Relaxed crystal structures

Lu3Au3Bi2Sb2 (I213), relaxed in r2SCAN+rVV10:
{"group": "I2_13", "cell": {"a": 9.849}, "sites": [["Lu", "12b", 0.3688, 0, 0.25], ["Au", "12b", 0.8791, 0, 0.25], ["Sb", "8a", 0.0895, 0.0895, 0.0895], ["Bi", "8a", 0.343, 0.343, 0.343]]}

Sc3Au3Sb4 (I-43d), relaxed in r2SCAN+rVV10:
{"group": "I-43d", "cell": {"a": 9.591}, "sites": [["Sc", "12a", 0.375, 0, 0.25], ["Au", "12b", 0.875, 0, 0.25], ["Sb", "16c", 0.0921, 0.0921, 0.0921]]}

YSc2Au3Sb4 (I-42d), relaxed in r2SCAN+rVV10:
{"group": "I-42d", "cell": {"a": 9.725, "c": 9.619}, "sites": [["Y", "4a", 0, 0, 0], ["Sc", "8d", 0.3777, 0.25, 0.125], ["Au", "4b", 0, 0, 0.5], ["Au", "8d", 0.8719, 0.25, 0.125], ["Sb", "16e", 0.0897, 0.3407, 0.9638]]}

Y3Ag3Sb4 (I-43d), relaxed in r2SCAN+rVV10:
{"group": "I-43d", "cell": {"a": 9.884}, "sites": [["Y", "12a", 0.375, 0, 0.25], ["Ag", "12b", 0.875, 0, 0.25], ["Sb", "16c", 0.0847, 0.0847, 0.0847]]}

LuSc5Au6Sb8 (I-4), relaxed in r2SCAN+rVV10:
{"group": "I-4", "cell": {"a": 9.625, "c": 9.604}, "sites": [["Lu", "2a", 0, 0, 0], ["Sc", "2c", 0, 0.5, 0.25], ["Sc", "8g", 0.3755, 0.25, 0.1251], ["Au", "2b", 0, 0, 0.5], ["Au", "2d", 0, 0.5, 0.75], ["Au", "8g", 0.8746, 0.2533, 0.1256], ["Sb", "8g", 0.0929, 0.3421, 0.9663], ["Sb", "8g", 0.4095, 0.3414, 0.7842]]}

K2GeSb2 (Ibam), relaxed in r2SCAN+rVV10:
{"group": "Ibam", "cell": {"a": 14.082, "b": 7.29, "c": 7.084}, "sites": [["K", "8j", 0.3634, 0.1714, 0], ["Ge", "4a", 0, 0, 0.25], ["Sb", "8j", 0.1098, 0.1733, 0]]}

LuSc5Au6Sb8 (I-4), relaxed in r2SCAN:
{"group": "I-4", "cell": {"a": 9.671, "c": 9.645}, "sites": [["Lu", "2a", 0, 0, 0], ["Sc", "2c", 0, 0.5, 0.25], ["Sc", "8g", 0.3755, 0.2501, 0.1249], ["Au", "2b", 0, 0, 0.5], ["Au", "2d", 0, 0.5, 0.75], ["Au", "8g", 0.8745, 0.2534, 0.1258], ["Sb", "8g", 0.0922, 0.3415, 0.9657], ["Sb", "8g", 0.4101, 0.3409, 0.7848]]}

LuSc5Au6Sb8 (R3m), relaxed in r2SCAN+rVV10:
{"group": "R3m", "cell": {"a": 4.447, "c": 84.241}, "sites": [["Lu", "3a", 0, 0, 0.0555], ["Sc", "3a", 0, 0, 0.3509], ["Sc", "3a", 0, 0, 0.7721], ["Sc", "3a", 0, 0, 0.8489], ["Sc", "3a", 0, 0, 0.5646], ["Sc", "3a", 0, 0, 0.2696], ["Au", "3a", 0, 0, 0.7378], ["Au", "3a", 0, 0, 0.4657], ["Au", "3a", 0, 0, 0.1552], ["Au", "3a", 0, 0, 0.8831], ["Au", "3a", 0, 0, 0.9508], ["Au", "3a", 0, 0, 0.6596], ["Sb", "3a", 0, 0, 0.0005], ["Sb", "3a", 0, 0, 0.7035], ["Sb", "3a", 0, 0, 0.4167], ["Sb", "3a", 0, 0, 0.1214], ["Sb", "3a", 0, 0, 0.4996], ["Sb", "3a", 0, 0, 0.2045], ["Sb", "3a", 0, 0, 0.9166], ["Sb", "3a", 0, 0, 0.6272]]}

LuSc5Ag6Sb8 (R3m), no spin, relaxed in r2SCAN+rVV10:
{"group": "R3m", "cell": {"a": 4.428, "c": 84.947}, "sites": [["Lu", "3a", 0, 0, 0.0547], ["Sc", "3a", 0, 0, 0.3497], ["Sc", "3a", 0, 0, 0.7713], ["Sc", "3a", 0, 0, 0.8499], ["Sc", "3a", 0, 0, 0.5659], ["Sc", "3a", 0, 0, 0.27], ["Ag", "3a", 0, 0, 0.737], ["Ag", "3a", 0, 0, 0.4675], ["Ag", "3a", 0, 0, 0.1536], ["Ag", "3a", 0, 0, 0.8841], ["Ag", "3a", 0, 0, 0.9668], ["Ag", "3a", 0, 0, 0.6531], ["Sb", "3a", 0, 0, 0.0001], ["Sb", "3a", 0, 0, 0.7028], ["Sb", "3a", 0, 0, 0.4154], ["Sb", "3a", 0, 0, 0.1203], ["Sb", "3a", 0, 0, 0.5008], ["Sb", "3a", 0, 0, 0.2058], ["Sb", "3a", 0, 0, 0.917], ["Sb", "3a", 0, 0, 0.6198]]}

LuSc5Au6Sb8 (P1), relaxed in r2SCAN+rVV10:
{"group": "P1", "cell": {"a": 9.613, "b": 9.614, "c": 9.624, "alpha": 89.99, "beta": 89.99, "gamma": 90.01}, "sites": [["Lu", "1a", 0.3751, 0.0004, 0.25], ["Lu", "1a", 0.2503, 0.3751, 0.0001], ["Sc", "1a", 0.1226, 0.0002, 0.7499], ["Sc", "1a", 0.7499, 0.1221, -0.0001], ["Sc", "1a", 0.0003, 0.2502, 0.3755], ["Sc", "1a", 0.0004, 0.7496, 0.125], ["Sc", "1a", 0.8747, 0.4997, 0.7499], ["Sc", "1a", 0.7499, 0.875, 0.4999], ["Sc", "1a", 0.6281, 0.4998, 0.2502], ["Sc", "1a", 0.2503, 0.627, 0.5001], ["Sc", "1a", 0.4999, 0.7495, 0.8745], ["Sc", "1a", 0.5, 0.2503, 0.6251], ["Au", "1a", 0.8754, -0.0009, 0.2505], ["Au", "1a", 0.6246, -0.001, 0.7493], ["Au", "1a", 0.2487, 0.8746, -0.0039], ["Au", "1a", 0.751, 0.6246, -0.0005], ["Au", "1a", -0.0045, 0.2491, 0.8749], ["Au", "1a", -0.0012, 0.7502, 0.625], ["Au", "1a", 0.3754, 0.5014, 0.7462], ["Au", "1a", 0.1254, 0.5014, 0.2538], ["Au", "1a", 0.7509, 0.3748, 0.5005], ["Au", "1a", 0.2488, 0.1258, 0.5038], ["Au", "1a", 0.5021, 0.747, 0.3751], ["Au", "1a", 0.5058, 0.2522, 0.125], ["Sb", "1a", 0.089, 0.0897, 0.0899], ["Sb", "1a", 0.4082, 0.9072, 0.5916], ["Sb", "1a", 0.9077, 0.5922, 0.4088], ["Sb", "1a", 0.5928, 0.4091, 0.9057], ["Sb", "1a", 0.3434, 0.3419, 0.3432], ["Sb", "1a", 0.1578, 0.6587, 0.8395], ["Sb", "1a", 0.8407, 0.1572, 0.6575], ["Sb", "1a", 0.6605, 0.8399, 0.1583], ["Sb", "1a", 0.5939, 0.5917, 0.592], ["Sb", "1a", 0.9086, 0.4085, 0.0935], ["Sb", "1a", 0.41, 0.0914, 0.9083], ["Sb", "1a", 0.0905, 0.909, 0.4099], ["Sb", "1a", 0.8412, 0.8415, 0.8416], ["Sb", "1a", 0.661, 0.1586, 0.3426], ["Sb", "1a", 0.3415, 0.6598, 0.1582], ["Sb", "1a", 0.1561, 0.3428, 0.6589]]}
